Relaxed structures from a DFT study of these cases:
- a 2-atom Sb cluster on bare AlN(10-10)
- a single Sb adatom on bare AlN(10-10)
- a 3-atom Sb cluster on bare AlN(10-10)
- a 4-atom Sb cluster on bare AlN(10-10)

They can include metastable forms and reference structures, such as a clean host or a free molecule. Learned potentials proposed many of the starting structures, and made any amorphous part.

A slab (Al48N48Sb3, net moment 1 μB), relaxed in rev-vdW-DF2 with the first 48 atoms held:
99
Lattice="10.556 0 0 -4.6852 8.7729 0 0 0 27.4" pbc="T T F"
N 8.3 0.931 2
N 0.482 2.393 2
N 3.22 3.856 2
N 5.958 5.318 2
N -1.861 6.78 2
N 0.877 8.242 2
Al 1.306 0.851 2.201
Al 4.044 2.313 2.201
Al 6.782 3.775 2.201
Al -1.037 5.237 2.201
Al 1.701 6.699 2.201
Al 4.439 8.161 2.201
Al 6.656 0.716 2.763
N 3.024 0.928 2.84
Al -1.162 2.178 2.763
N 5.762 2.39 2.84
Al 1.576 3.64 2.763
N -2.057 3.853 2.84
Al 4.313 5.102 2.763
N 0.681 5.315 2.84
Al -3.505 6.564 2.763
N 3.419 6.777 2.84
Al -0.767 8.026 2.763
N -4.399 8.239 2.84
N 6.92 0.221 4.64
N -0.898 1.683 4.64
N 1.84 3.146 4.64
N 4.577 4.608 4.64
N -3.241 6.07 4.64
N -0.503 7.532 4.64
Al -0.01 0.019 4.68
Al 2.728 1.482 4.68
Al 5.466 2.944 4.68
Al -2.352 4.406 4.68
Al 0.386 5.868 4.68
Al 3.124 7.33 4.68
Al 5.277 0.003 5.512
N 1.644 0.218 5.535
Al 8.015 1.465 5.512
N 4.381 1.681 5.535
Al 0.197 2.927 5.512
N 7.119 3.143 5.535
Al 2.935 4.389 5.512
N -0.699 4.605 5.535
Al 5.672 5.852 5.512
N 2.039 6.067 5.535
Al -2.146 7.314 5.512
N 4.776 7.529 5.535
N 8.296 0.953 7.317
Al 4.097 2.2 7.339
Al 6.847 3.666 7.338
N 3.206 3.877 7.337
N 5.952 5.34 7.331
N 0.862 8.259 7.32
Al 1.368 0.734 7.363
N 0.462 2.413 7.355
Al -0.978 5.123 7.357
Al 1.761 6.584 7.355
N -1.873 6.808 7.351
Al 4.504 8.05 7.355
Al 6.651 0.731 8.191
N 5.75 2.41 8.211
Al 1.552 3.679 8.213
N 8.481 3.862 8.242
Al 4.3 5.149 8.206
Al 7.019 6.607 8.227
N 3.408 6.801 8.222
Al -0.758 8.056 8.238
N 3.025 0.958 8.254
Al 9.362 2.177 8.251
N 0.658 5.346 8.252
N -4.418 8.281 8.259
N 6.943 0.208 9.953
Al 5.474 2.922 9.994
N 4.589 4.578 10.028
Al 2.721 1.427 10.091
N 9.62 1.651 10.125
N 1.855 3.118 10.074
Al -2.305 4.395 10.061
Al 0.397 5.845 10.139
N 7.325 6.045 10.052
Al 3.161 7.307 10.089
N -0.467 7.54 10.098
Al 5.865 8.748 10.162
Al 0.125 3.022 10.735
Al 2.879 4.523 10.722
Al -2.195 7.416 10.723
N 1.661 0.203 10.928
N 4.42 1.65 10.895
N 7.114 3.126 10.885
N -0.701 4.585 10.915
Al 5.633 5.907 10.903
N 2.049 6.074 10.889
N 4.784 7.488 10.913
Al 0.699 8.771 10.941
Al 7.932 1.411 10.984
Sb 6.679 3.861 12.855
Sb 4.356 2.136 12.99
Sb 6.694 0.479 13.427

A slab (Al48N48Sb3, net moment 1 μB), relaxed in PBEsol with the first 48 atoms held:
99
Lattice="10.556 0 0 -4.6852 8.7729 0 0 0 27.4" pbc="T T F"
N 8.3 0.931 2
N 0.482 2.393 2
N 3.22 3.856 2
N 5.958 5.318 2
N -1.861 6.78 2
N 0.877 8.242 2
Al 1.306 0.851 2.201
Al 4.044 2.313 2.201
Al 6.782 3.775 2.201
Al -1.037 5.237 2.201
Al 1.701 6.699 2.201
Al 4.439 8.161 2.201
Al 6.656 0.716 2.763
N 3.024 0.928 2.84
Al -1.162 2.178 2.763
N 5.762 2.39 2.84
Al 1.576 3.64 2.763
N -2.057 3.853 2.84
Al 4.313 5.102 2.763
N 0.681 5.315 2.84
Al -3.505 6.564 2.763
N 3.419 6.777 2.84
Al -0.767 8.026 2.763
N -4.399 8.239 2.84
N 6.92 0.221 4.64
N -0.898 1.683 4.64
N 1.84 3.146 4.64
N 4.577 4.608 4.64
N -3.241 6.07 4.64
N -0.503 7.532 4.64
Al -0.01 0.019 4.68
Al 2.728 1.482 4.68
Al 5.466 2.944 4.68
Al -2.352 4.406 4.68
Al 0.386 5.868 4.68
Al 3.124 7.33 4.68
Al 5.277 0.003 5.512
N 1.644 0.218 5.535
Al 8.015 1.465 5.512
N 4.381 1.681 5.535
Al 0.197 2.927 5.512
N 7.119 3.143 5.535
Al 2.935 4.389 5.512
N -0.699 4.605 5.535
Al 5.672 5.852 5.512
N 2.039 6.067 5.535
Al -2.146 7.314 5.512
N 4.776 7.529 5.535
N 8.284 0.953 7.332
Al 4.103 2.203 7.337
N 0.474 2.414 7.332
N 3.209 3.876 7.322
N 5.944 5.336 7.332
Al 1.762 6.585 7.347
N -1.87 6.805 7.332
N 0.868 8.259 7.316
Al 1.369 0.733 7.35
Al 6.844 3.657 7.35
Al -0.978 5.122 7.353
Al 4.502 8.049 7.353
Al 6.631 0.726 8.209
N 3.027 0.954 8.229
Al 9.375 2.208 8.197
N 5.738 2.402 8.229
Al 1.561 3.687 8.195
N 8.481 3.877 8.238
Al 4.282 5.14 8.196
N 0.663 5.346 8.226
Al -3.52 6.597 8.197
N 3.403 6.809 8.226
Al -0.762 8.053 8.209
N -4.409 8.268 8.238
N 6.905 0.205 10.026
Al 2.716 1.427 10.046
N -0.886 1.658 10.046
Al 5.518 2.924 10.046
N 1.865 3.119 10.017
N 4.585 4.572 10.017
N -3.227 6.046 10.046
N -0.481 7.536 10.026
Al -2.33 4.367 10.119
Al 0.406 5.843 10.098
Al 3.133 7.299 10.099
Al -4.675 8.753 10.119
Al 7.945 1.559 10.689
Al 0.146 3.047 10.673
Al 5.601 5.96 10.673
Al -2.185 7.424 10.689
Al 2.885 4.483 10.802
N 1.664 0.206 10.896
N 4.392 1.66 10.947
N 7.118 3.119 10.896
N -0.685 4.594 10.888
N 2.048 6.05 10.877
N 4.777 7.512 10.888
Al 0.609 8.745 10.986
Sb 3.886 2.605 12.745
Sb 1.115 7.798 13.442
Sb 4.699 1.073 14.82

A slab (Al48N48Sb3, net moment 1 μB), relaxed in rev-vdW-DF2 with the first 48 atoms held:
99
Lattice="10.556 0 0 -4.6852 8.7729 0 0 0 27.4" pbc="T T F"
N 8.3 0.931 2
N 0.482 2.393 2
N 3.22 3.856 2
N 5.958 5.318 2
N -1.861 6.78 2
N 0.877 8.242 2
Al 1.306 0.851 2.201
Al 4.044 2.313 2.201
Al 6.782 3.775 2.201
Al -1.037 5.237 2.201
Al 1.701 6.699 2.201
Al 4.439 8.161 2.201
Al 6.656 0.716 2.763
N 3.024 0.928 2.84
Al -1.162 2.178 2.763
N 5.762 2.39 2.84
Al 1.576 3.64 2.763
N -2.057 3.853 2.84
Al 4.313 5.102 2.763
N 0.681 5.315 2.84
Al -3.505 6.564 2.763
N 3.419 6.777 2.84
Al -0.767 8.026 2.763
N -4.399 8.239 2.84
N 6.92 0.221 4.64
N -0.898 1.683 4.64
N 1.84 3.146 4.64
N 4.577 4.608 4.64
N -3.241 6.07 4.64
N -0.503 7.532 4.64
Al -0.01 0.019 4.68
Al 2.728 1.482 4.68
Al 5.466 2.944 4.68
Al -2.352 4.406 4.68
Al 0.386 5.868 4.68
Al 3.124 7.33 4.68
Al 5.277 0.003 5.512
N 1.644 0.218 5.535
Al 8.015 1.465 5.512
N 4.381 1.681 5.535
Al 0.197 2.927 5.512
N 7.119 3.143 5.535
Al 2.935 4.389 5.512
N -0.699 4.605 5.535
Al 5.672 5.852 5.512
N 2.039 6.067 5.535
Al -2.146 7.314 5.512
N 4.776 7.529 5.535
N 8.284 0.954 7.338
Al 4.103 2.201 7.344
N 0.474 2.414 7.337
N 3.209 3.876 7.328
N 5.945 5.336 7.337
N -1.87 6.806 7.338
N 0.868 8.26 7.323
Al 1.37 0.732 7.357
Al 6.844 3.656 7.357
Al -0.978 5.122 7.359
Al 1.762 6.585 7.353
Al 4.502 8.049 7.359
Al 6.631 0.726 8.222
N 3.027 0.955 8.243
Al 9.376 2.208 8.209
N 5.738 2.403 8.243
Al 1.561 3.684 8.207
Al 4.284 5.139 8.207
N 0.663 5.345 8.237
Al -3.52 6.596 8.209
N 3.404 6.809 8.237
Al -0.762 8.053 8.222
N 8.481 3.877 8.251
N -4.409 8.268 8.251
N 6.906 0.205 10.045
N 1.865 3.118 10.034
N 4.587 4.571 10.034
N -0.482 7.535 10.045
Al 2.72 1.427 10.068
N -0.885 1.658 10.063
Al 5.516 2.92 10.068
Al -2.331 4.367 10.14
Al 0.406 5.843 10.114
N -3.227 6.045 10.063
Al 3.133 7.299 10.114
Al -4.675 8.753 10.14
Al 7.95 1.553 10.725
Al 0.15 3.04 10.71
Al 5.604 5.953 10.71
Al -2.183 7.417 10.725
Al 2.886 4.479 10.827
N 1.666 0.203 10.917
N 7.119 3.116 10.917
N -0.683 4.591 10.908
N 2.049 6.047 10.89
N 4.778 7.508 10.908
N 4.391 1.662 10.98
Al 0.61 8.743 11.014
Sb 3.881 2.616 12.801
Sb 1.128 7.775 13.475
Sb 4.705 1.06 14.889

A slab (Al48N48Sb4), relaxed in r2SCAN+rVV10 with the first 48 atoms held:
100
Lattice="10.556 0 0 -4.6852 8.7729 0 0 0 27.4" pbc="T T F"
N 8.3 0.931 2
N 0.482 2.393 2
N 3.22 3.856 2
N 5.958 5.318 2
N -1.861 6.78 2
N 0.877 8.242 2
Al 1.306 0.851 2.201
Al 4.044 2.313 2.201
Al 6.782 3.775 2.201
Al -1.037 5.237 2.201
Al 1.701 6.699 2.201
Al 4.439 8.161 2.201
Al 6.656 0.716 2.763
N 3.024 0.928 2.84
Al -1.162 2.178 2.763
N 5.762 2.39 2.84
Al 1.576 3.64 2.763
N -2.057 3.853 2.84
Al 4.313 5.102 2.763
N 0.681 5.315 2.84
Al -3.505 6.564 2.763
N 3.419 6.777 2.84
Al -0.767 8.026 2.763
N -4.399 8.239 2.84
N 6.92 0.221 4.64
N -0.898 1.683 4.64
N 1.84 3.146 4.64
N 4.577 4.608 4.64
N -3.241 6.07 4.64
N -0.503 7.532 4.64
Al -0.01 0.019 4.68
Al 2.728 1.482 4.68
Al 5.466 2.944 4.68
Al -2.352 4.406 4.68
Al 0.386 5.868 4.68
Al 3.124 7.33 4.68
Al 5.277 0.003 5.512
N 1.644 0.218 5.535
Al 8.015 1.465 5.512
N 4.381 1.681 5.535
Al 0.197 2.927 5.512
N 7.119 3.143 5.535
Al 2.935 4.389 5.512
N -0.699 4.605 5.535
Al 5.672 5.852 5.512
N 2.039 6.067 5.535
Al -2.146 7.314 5.512
N 4.776 7.529 5.535
Al 1.369 0.74 7.324
N 8.293 0.953 7.328
Al 4.105 2.201 7.341
N 0.468 2.412 7.328
Al 6.839 3.665 7.347
N 3.209 3.879 7.33
Al -0.977 5.128 7.347
N 5.95 5.34 7.32
Al 1.76 6.586 7.341
N -1.876 6.798 7.32
Al 4.496 8.048 7.325
N 0.863 8.264 7.33
Al 6.634 0.761 8.186
N 3.003 0.942 8.21
Al -1.191 2.232 8.193
N 5.74 2.42 8.221
Al 1.55 3.684 8.187
N -2.075 3.887 8.217
Al 4.319 5.13 8.205
N 0.669 5.349 8.222
Al -3.509 6.571 8.222
N 3.418 6.803 8.21
Al -0.794 8.037 8.205
N -4.406 8.252 8.186
Al 0.002 0 9.946
N 6.931 0.199 10.019
Al 2.777 1.474 10.024
N -0.885 1.658 10.029
N 1.852 3.124 10.018
N 4.596 4.604 10.029
N -3.24 6.068 10.026
Al 3.104 7.286 10.024
N -0.512 7.513 10.03
Al 5.48 2.92 10.103
Al -2.342 4.388 10.093
Al 0.398 5.842 10.104
Al 5.211 0.102 10.672
Al 7.952 1.569 10.744
Al 0.146 3.036 10.746
Al 2.889 4.499 10.675
N 1.634 0.204 10.819
N 4.796 7.528 10.817
N 4.38 1.653 10.86
N 7.129 3.125 10.852
N -0.69 4.586 10.852
Al 5.697 5.837 10.942
N 2.063 6.053 10.861
Al -2.15 7.285 10.943
Sb 1.229 0.806 12.804
Sb 4.519 8.204 12.801
Sb 5.805 5.774 13.652
Sb -2.181 7.141 13.654

A slab (Al48N48Sb4), relaxed in r2SCAN+rVV10 with the first 48 atoms held:
100
Lattice="10.556 0 0 -4.6852 8.7729 0 0 0 27.4" pbc="T T F"
N 8.3 0.931 2
N 0.482 2.393 2
N 3.22 3.856 2
N 5.958 5.318 2
N -1.861 6.78 2
N 0.877 8.242 2
Al 1.306 0.851 2.201
Al 4.044 2.313 2.201
Al 6.782 3.775 2.201
Al -1.037 5.237 2.201
Al 1.701 6.699 2.201
Al 4.439 8.161 2.201
Al 6.656 0.716 2.763
N 3.024 0.928 2.84
Al -1.162 2.178 2.763
N 5.762 2.39 2.84
Al 1.576 3.64 2.763
N -2.057 3.853 2.84
Al 4.313 5.102 2.763
N 0.681 5.315 2.84
Al -3.505 6.564 2.763
N 3.419 6.777 2.84
Al -0.767 8.026 2.763
N -4.399 8.239 2.84
N 6.92 0.221 4.64
N -0.898 1.683 4.64
N 1.84 3.146 4.64
N 4.577 4.608 4.64
N -3.241 6.07 4.64
N -0.503 7.532 4.64
Al -0.01 0.019 4.68
Al 2.728 1.482 4.68
Al 5.466 2.944 4.68
Al -2.352 4.406 4.68
Al 0.386 5.868 4.68
Al 3.124 7.33 4.68
Al 5.277 0.003 5.512
N 1.644 0.218 5.535
Al 8.015 1.465 5.512
N 4.381 1.681 5.535
Al 0.197 2.927 5.512
N 7.119 3.143 5.535
Al 2.935 4.389 5.512
N -0.699 4.605 5.535
Al 5.672 5.852 5.512
N 2.039 6.067 5.535
Al -2.146 7.314 5.512
N 4.776 7.529 5.535
Al 1.378 0.741 7.336
N 8.289 0.951 7.319
Al 4.096 2.192 7.341
N 0.478 2.414 7.328
Al 6.843 3.663 7.336
N 3.204 3.871 7.334
Al -0.975 5.131 7.343
N 5.948 5.338 7.322
Al 1.756 6.589 7.345
N -1.861 6.809 7.324
Al 4.497 8.046 7.333
N 0.85 8.259 7.327
Al 6.63 0.737 8.183
Al -1.186 2.221 8.175
N 5.737 2.41 8.2
Al 1.549 3.683 8.196
N -2.072 3.88 8.202
Al 4.298 5.143 8.181
N 0.664 5.346 8.226
Al -3.502 6.592 8.19
N 3.409 6.8 8.203
Al -0.783 8.043 8.248
N -4.397 8.264 8.188
N 3.009 0.951 8.258
N 6.941 0.19 9.976
N -0.883 1.653 10.006
Al 5.509 2.936 10.02
N 4.589 4.591 10.032
N -3.227 6.059 9.988
Al 5.852 8.739 9.989
Al 2.749 1.451 10.08
N 1.854 3.116 10.059
Al 8.214 4.381 10.073
Al 0.385 5.851 10.103
Al 3.151 7.301 10.071
N -0.518 7.527 10.078
Al 7.951 1.551 10.674
Al 0.12 3.036 10.704
Al 2.867 4.528 10.676
Al 5.645 5.959 10.7
N 4.423 1.657 10.844
N 7.13 3.109 10.813
N -0.699 4.584 10.84
N 2.043 6.073 10.844
N 4.804 7.514 10.821
N 1.63 0.195 10.889
Al 0.629 8.767 10.854
Al -2.163 7.274 10.968
Sb 0.855 0.422 12.893
Sb 5.135 1.608 12.947
Sb -2.643 6.687 13.559
Sb 3.143 0.398 14.519

A slab (Al48N48Sb4), relaxed in r2SCAN+rVV10 with the first 48 atoms held:
100
Lattice="10.556 0 0 -4.6852 8.7729 0 0 0 27.4" pbc="T T F"
N 8.3 0.931 2
N 0.482 2.393 2
N 3.22 3.856 2
N 5.958 5.318 2
N -1.861 6.78 2
N 0.877 8.242 2
Al 1.306 0.851 2.201
Al 4.044 2.313 2.201
Al 6.782 3.775 2.201
Al -1.037 5.237 2.201
Al 1.701 6.699 2.201
Al 4.439 8.161 2.201
Al 6.656 0.716 2.763
N 3.024 0.928 2.84
Al -1.162 2.178 2.763
N 5.762 2.39 2.84
Al 1.576 3.64 2.763
N -2.057 3.853 2.84
Al 4.313 5.102 2.763
N 0.681 5.315 2.84
Al -3.505 6.564 2.763
N 3.419 6.777 2.84
Al -0.767 8.026 2.763
N -4.399 8.239 2.84
N 6.92 0.221 4.64
N -0.898 1.683 4.64
N 1.84 3.146 4.64
N 4.577 4.608 4.64
N -3.241 6.07 4.64
N -0.503 7.532 4.64
Al -0.01 0.019 4.68
Al 2.728 1.482 4.68
Al 5.466 2.944 4.68
Al -2.352 4.406 4.68
Al 0.386 5.868 4.68
Al 3.124 7.33 4.68
Al 5.277 0.003 5.512
N 1.644 0.218 5.535
Al 8.015 1.465 5.512
N 4.381 1.681 5.535
Al 0.197 2.927 5.512
N 7.119 3.143 5.535
Al 2.935 4.389 5.512
N -0.699 4.605 5.535
Al 5.672 5.852 5.512
N 2.039 6.067 5.535
Al -2.146 7.314 5.512
N 4.776 7.529 5.535
Al 1.368 0.732 7.347
N 8.285 0.95 7.325
Al 4.103 2.208 7.33
N 0.475 2.416 7.325
Al 6.839 3.674 7.338
N 3.22 3.881 7.31
Al -0.985 5.133 7.338
N 5.952 5.345 7.322
Al 1.755 6.591 7.33
N -1.88 6.799 7.322
Al 4.502 8.044 7.347
N 0.856 8.256 7.31
Al 6.626 0.723 8.185
N 3.022 0.968 8.212
Al -1.166 2.186 8.184
N 5.757 2.407 8.219
Al 1.587 3.669 8.185
N -2.061 3.86 8.248
Al 4.299 5.143 8.207
N 0.67 5.328 8.219
Al -3.53 6.611 8.234
N 3.386 6.8 8.213
Al -0.793 8.061 8.207
N -4.422 8.281 8.227
N 6.917 0.201 9.993
Al 2.715 1.409 10.047
Al 5.437 2.94 10.003
N 1.858 3.137 9.993
Al -2.364 4.427 10.037
N 4.568 4.599 9.981
Al 0.405 5.89 10.003
N -3.236 6.061 10.021
Al 3.191 7.301 10.047
N -0.49 7.535 9.982
N -0.893 1.673 10.056
Al -4.651 8.711 10.125
Al 7.961 1.502 10.69
Al 0.196 2.993 10.691
N 1.673 0.192 10.871
N 4.401 1.654 10.903
N 7.111 3.114 10.906
Al 2.96 4.375 10.943
N -0.671 4.595 10.906
Al 5.641 5.885 10.929
N 2.05 6.035 10.903
Al -2.156 7.359 10.929
N 4.782 7.489 10.871
Al 0.591 8.747 10.944
Sb 3.886 2.595 12.811
Sb 6.462 3.998 12.834
Sb -1.044 5.628 12.834
Sb 1.556 6.987 12.811

A slab (Al48N48Sb4), relaxed in r2SCAN+rVV10 with the first 48 atoms held:
100
Lattice="10.556 0 0 -4.6852 8.7729 0 0 0 27.4" pbc="T T F"
N 8.3 0.931 2
N 0.482 2.393 2
N 3.22 3.856 2
N 5.958 5.318 2
N -1.861 6.78 2
N 0.877 8.242 2
Al 1.306 0.851 2.201
Al 4.044 2.313 2.201
Al 6.782 3.775 2.201
Al -1.037 5.237 2.201
Al 1.701 6.699 2.201
Al 4.439 8.161 2.201
Al 6.656 0.716 2.763
N 3.024 0.928 2.84
Al -1.162 2.178 2.763
N 5.762 2.39 2.84
Al 1.576 3.64 2.763
N -2.057 3.853 2.84
Al 4.313 5.102 2.763
N 0.681 5.315 2.84
Al -3.505 6.564 2.763
N 3.419 6.777 2.84
Al -0.767 8.026 2.763
N -4.399 8.239 2.84
N 6.92 0.221 4.64
N -0.898 1.683 4.64
N 1.84 3.146 4.64
N 4.577 4.608 4.64
N -3.241 6.07 4.64
N -0.503 7.532 4.64
Al -0.01 0.019 4.68
Al 2.728 1.482 4.68
Al 5.466 2.944 4.68
Al -2.352 4.406 4.68
Al 0.386 5.868 4.68
Al 3.124 7.33 4.68
Al 5.277 0.003 5.512
N 1.644 0.218 5.535
Al 8.015 1.465 5.512
N 4.381 1.681 5.535
Al 0.197 2.927 5.512
N 7.119 3.143 5.535
Al 2.935 4.389 5.512
N -0.699 4.605 5.535
Al 5.672 5.852 5.512
N 2.039 6.067 5.535
Al -2.146 7.314 5.512
N 4.776 7.529 5.535
Al 1.365 0.736 7.347
N 8.292 0.952 7.309
Al 4.11 2.207 7.342
N 0.464 2.409 7.343
Al 6.835 3.662 7.339
N 3.213 3.876 7.326
Al -0.981 5.12 7.338
N 5.949 5.334 7.318
Al 1.766 6.589 7.339
N -1.879 6.799 7.326
Al 4.502 8.051 7.341
N 0.868 8.267 7.314
Al 6.651 0.75 8.178
N 3.027 0.959 8.222
Al 9.362 2.176 8.225
Al 1.557 3.677 8.177
N 8.479 3.853 8.207
Al 4.308 5.143 8.196
N 0.666 5.338 8.202
Al 7.012 6.605 8.198
N 3.412 6.798 8.197
Al -0.774 8.054 8.18
N -4.417 8.28 8.224
N 5.747 2.419 8.259
N 6.96 0.23 9.94
Al 2.723 1.428 10.044
N 1.867 3.121 10.042
Al -2.302 4.394 10.008
N 4.577 4.576 10.018
N 7.317 6.042 9.994
Al 3.178 7.318 10.05
N -0.49 7.51 10.004
N 9.624 1.652 10.088
Al 5.48 2.934 10.087
Al 0.395 5.836 10.063
Al 5.864 8.745 10.117
Al 2.863 4.555 10.647
Al 0.131 3.024 10.665
Al -2.206 7.401 10.661
N -0.683 4.577 10.816
N 2.033 6.101 10.82
Al 0.672 8.728 10.761
N 1.669 0.195 10.859
N 4.411 1.598 10.904
N 7.144 3.163 10.938
Al 5.625 5.908 10.91
N 4.788 7.495 10.859
Al 7.952 1.444 10.974
Sb 6.979 4.392 12.748
Sb 4.159 1.004 12.978
Sb 7.041 0.267 13.387
Sb 5.894 2.576 14.556

A slab (Al48N48Sb4), relaxed in r2SCAN+rVV10 with the first 48 atoms held:
100
Lattice="10.556 0 0 -4.6852 8.7729 0 0 0 27.4" pbc="T T F"
N 8.3 0.931 2
N 0.482 2.393 2
N 3.22 3.856 2
N 5.958 5.318 2
N -1.861 6.78 2
N 0.877 8.242 2
Al 1.306 0.851 2.201
Al 4.044 2.313 2.201
Al 6.782 3.775 2.201
Al -1.037 5.237 2.201
Al 1.701 6.699 2.201
Al 4.439 8.161 2.201
Al 6.656 0.716 2.763
N 3.024 0.928 2.84
Al -1.162 2.178 2.763
N 5.762 2.39 2.84
Al 1.576 3.64 2.763
N -2.057 3.853 2.84
Al 4.313 5.102 2.763
N 0.681 5.315 2.84
Al -3.505 6.564 2.763
N 3.419 6.777 2.84
Al -0.767 8.026 2.763
N -4.399 8.239 2.84
N 6.92 0.221 4.64
N -0.898 1.683 4.64
N 1.84 3.146 4.64
N 4.577 4.608 4.64
N -3.241 6.07 4.64
N -0.503 7.532 4.64
Al -0.01 0.019 4.68
Al 2.728 1.482 4.68
Al 5.466 2.944 4.68
Al -2.352 4.406 4.68
Al 0.386 5.868 4.68
Al 3.124 7.33 4.68
Al 5.277 0.003 5.512
N 1.644 0.218 5.535
Al 8.015 1.465 5.512
N 4.381 1.681 5.535
Al 0.197 2.927 5.512
N 7.119 3.143 5.535
Al 2.935 4.389 5.512
N -0.699 4.605 5.535
Al 5.672 5.852 5.512
N 2.039 6.067 5.535
Al -2.146 7.314 5.512
N 4.776 7.529 5.535
Al 1.365 0.741 7.331
N 8.294 0.951 7.328
Al 4.106 2.196 7.344
N 0.472 2.413 7.319
Al 6.841 3.662 7.346
N 3.207 3.872 7.329
Al -0.976 5.123 7.342
N 5.948 5.342 7.326
Al 1.763 6.587 7.346
N -1.869 6.796 7.312
Al 4.501 8.044 7.344
N 0.862 8.263 7.326
Al 6.636 0.748 8.183
N 3.001 0.94 8.215
Al -1.177 2.225 8.185
N 5.745 2.414 8.222
Al 1.545 3.678 8.185
N -2.073 3.881 8.213
Al 4.298 5.136 8.183
N 0.666 5.344 8.214
Al -3.501 6.592 8.196
N 3.408 6.803 8.221
Al -0.793 8.039 8.197
N -4.396 8.264 8.215
N 6.931 0.198 10.03
Al 2.781 1.465 10.029
N -0.875 1.658 10.011
N 1.848 3.113 10.011
N 4.591 4.585 10.03
N -3.223 6.072 10.01
N -0.515 7.518 10.011
Al 5.846 8.739 10.029
Al 5.487 2.909 10.101
Al -2.334 4.383 10.084
Al 0.394 5.841 10.085
Al 3.141 7.293 10.1
Al 5.209 0.099 10.671
Al 7.961 1.584 10.656
Al 2.866 4.501 10.656
Al 5.632 5.962 10.671
Al 0.145 3.024 10.779
N -0.689 4.586 10.847
N 1.65 0.206 10.908
N 4.387 1.654 10.857
N 7.135 3.127 10.855
N 2.043 6.045 10.855
Al -2.137 7.297 10.941
N 4.796 7.51 10.857
Sb 1.173 1.098 12.754
Sb -1.703 6.462 13.438
Sb 3.189 0.314 14.567
Sb -4.008 7.752 14.551

A slab (Al48N48Sb4), relaxed in PBEsol with the first 48 atoms held:
100
Lattice="10.556 0 0 -4.6852 8.7729 0 0 0 27.4" pbc="T T F"
N 8.3 0.931 2
N 0.482 2.393 2
N 3.22 3.856 2
N 5.958 5.318 2
N -1.861 6.78 2
N 0.877 8.242 2
Al 1.306 0.851 2.201
Al 4.044 2.313 2.201
Al 6.782 3.775 2.201
Al -1.037 5.237 2.201
Al 1.701 6.699 2.201
Al 4.439 8.161 2.201
Al 6.656 0.716 2.763
N 3.024 0.928 2.84
Al -1.162 2.178 2.763
N 5.762 2.39 2.84
Al 1.576 3.64 2.763
N -2.057 3.853 2.84
Al 4.313 5.102 2.763
N 0.681 5.315 2.84
Al -3.505 6.564 2.763
N 3.419 6.777 2.84
Al -0.767 8.026 2.763
N -4.399 8.239 2.84
N 6.92 0.221 4.64
N -0.898 1.683 4.64
N 1.84 3.146 4.64
N 4.577 4.608 4.64
N -3.241 6.07 4.64
N -0.503 7.532 4.64
Al -0.01 0.019 4.68
Al 2.728 1.482 4.68
Al 5.466 2.944 4.68
Al -2.352 4.406 4.68
Al 0.386 5.868 4.68
Al 3.124 7.33 4.68
Al 5.277 0.003 5.512
N 1.644 0.218 5.535
Al 8.015 1.465 5.512
N 4.381 1.681 5.535
Al 0.197 2.927 5.512
N 7.119 3.143 5.535
Al 2.935 4.389 5.512
N -0.699 4.605 5.535
Al 5.672 5.852 5.512
N 2.039 6.067 5.535
Al -2.146 7.314 5.512
N 4.776 7.529 5.535
N 8.284 0.95 7.329
Al 4.105 2.208 7.337
N 0.476 2.418 7.329
Al 6.841 3.674 7.345
N 3.221 3.883 7.314
Al -0.986 5.132 7.345
N 5.952 5.347 7.326
Al 1.754 6.59 7.337
N -1.882 6.801 7.326
N 0.853 8.257 7.314
Al 1.369 0.732 7.353
Al 4.502 8.043 7.353
Al 6.625 0.721 8.196
N 3.022 0.97 8.226
Al -1.165 2.184 8.196
N 5.758 2.409 8.234
Al 1.589 3.668 8.196
Al 4.301 5.142 8.219
N 0.668 5.329 8.234
Al -3.529 6.61 8.245
N 3.385 6.801 8.226
Al -0.794 8.059 8.219
N -4.423 8.283 8.241
N -2.061 3.861 8.262
N 6.911 0.196 10.005
Al 5.439 2.941 10.024
N 1.866 3.139 10.006
N 4.569 4.604 9.997
Al 0.403 5.888 10.024
N -3.239 6.066 10.035
N -0.495 7.537 9.997
Al 2.719 1.409 10.065
N -0.891 1.671 10.066
Al -2.363 4.426 10.056
Al 3.189 7.298 10.066
Al -4.65 8.709 10.139
Al 7.962 1.495 10.708
Al 0.202 2.988 10.708
N 1.668 0.203 10.908
N 4.403 1.656 10.934
N 7.114 3.113 10.939
N -0.672 4.592 10.939
N 2.047 6.035 10.934
N 4.776 7.5 10.909
Al 2.964 4.374 10.972
Al 5.641 5.888 10.956
Al -2.158 7.361 10.957
Al 0.589 8.743 10.972
Sb 3.897 2.599 12.833
Sb 6.472 4.019 12.848
Sb -1.067 5.63 12.848
Sb 1.545 6.98 12.833
